Relaxed structures: In0.125Ga0.875As/In0.5625Ga0.4375P on In0.125Ga0.875As(001)

Each layer is strained to the substrate's lattice, and an alloy is one quasirandom cell.

A superlattice of the two layers (As24Ga31In17P24), relaxed in r2SCAN:
96
Lattice="8.0681 0 0 0 8.0681 0 0 0 34.1252" pbc="T T T"
Ga 0.004 4.075 0.685
Ga 4.029 4.067 0.719
In 0.011 8.036 0.652
Ga 4.028 8.031 0.722
As 2.009 4.037 2.14
As 6.059 4.15 2.08
As 5.977 7.955 2.15
As 2.093 0.003 2.212
Ga 2.029 2.035 3.59
In 6.045 2.036 3.573
Ga 2.027 6.038 3.586
Ga 6.041 6.035 3.615
As 0.007 6.049 5.004
As 4.027 6.038 5.019
As 0.09 2.016 5.072
As 3.949 2.024 5.086
Ga 0.019 4.046 6.44
Ga 4.019 4.045 6.44
Ga 0.018 8.053 6.441
Ga 4.018 8.052 6.443
As 2.029 4.044 7.845
As 6.042 4.033 7.82
As 6.053 8.066 7.837
As 2.017 8.055 7.863
Ga 2.03 2.027 9.242
Ga 6.041 2.027 9.24
Ga 2.029 6.038 9.243
Ga 6.04 6.038 9.24
As 0.004 2.091 10.616
As 0.012 5.975 10.602
As 4.033 2.012 10.674
As 4.021 6.052 10.659
Ga 0.024 4.043 12.077
Ga 4.022 4.042 12.069
In 0.027 8.059 12.141
Ga 4.017 8.055 12.082
As 6.051 4.102 13.431
As 2.03 4.03 13.525
As 5.932 7.985 13.555
As 2.147 0.009 13.65
Ga 6.008 6.006 14.948
In 6.01 2.048 15.017
Ga 2.073 2.055 15.014
Ga 2.064 6.018 14.988
As 8.05 6.062 16.286
As 0.104 1.996 16.428
As 4.056 5.945 16.435
As 3.943 2.124 16.578
In 8.062 4.075 17.946
Ga 4.032 4.081 18.015
In 4.036 8.025 18.016
In 8.063 8.016 18.007
P 5.969 4.04 19.4
P 2.095 4.148 19.362
P 2.013 7.954 19.522
P 6.051 0.003 19.559
In 2.025 2.071 20.821
Ga 6.034 2.076 20.793
Ga 2.028 5.993 20.818
Ga 6.036 6 20.783
P 8.055 5.944 22.086
P 4.043 5.955 22.106
P 4.15 2.118 22.21
P 7.946 2.126 22.19
Ga 4.072 4.073 23.542
Ga 8.026 4.072 23.537
In 4.073 8.036 23.555
In 8.02 8.035 23.555
P 2.016 4.041 24.785
P 6.049 4.143 24.909
P 2.021 0.009 24.995
P 6.036 7.964 25.119
In 2.036 2.089 26.411
In 6.037 2.078 26.415
In 2.033 5.994 26.407
Ga 6.039 5.992 26.406
P 4.149 5.939 27.842
P 7.957 6.019 27.772
P 0.001 2.032 27.894
P 4.039 2.132 27.964
Ga 4.08 4.074 29.308
In 4.077 8.033 29.304
In 8.017 8.022 29.32
In 8.024 4.066 29.362
P 2.14 4.144 30.658
P 5.925 4.037 30.805
P 2.019 7.955 30.762
P 6.04 0.004 30.91
In 2.057 2.05 32.094
Ga 2.061 6.013 32.09
Ga 6.005 6.02 32.149
Ga 6 2.055 32.164
P 0.024 5.935 33.349
P 7.981 2.137 33.459
P 4.006 6.048 33.49
P 4.11 2.015 33.6
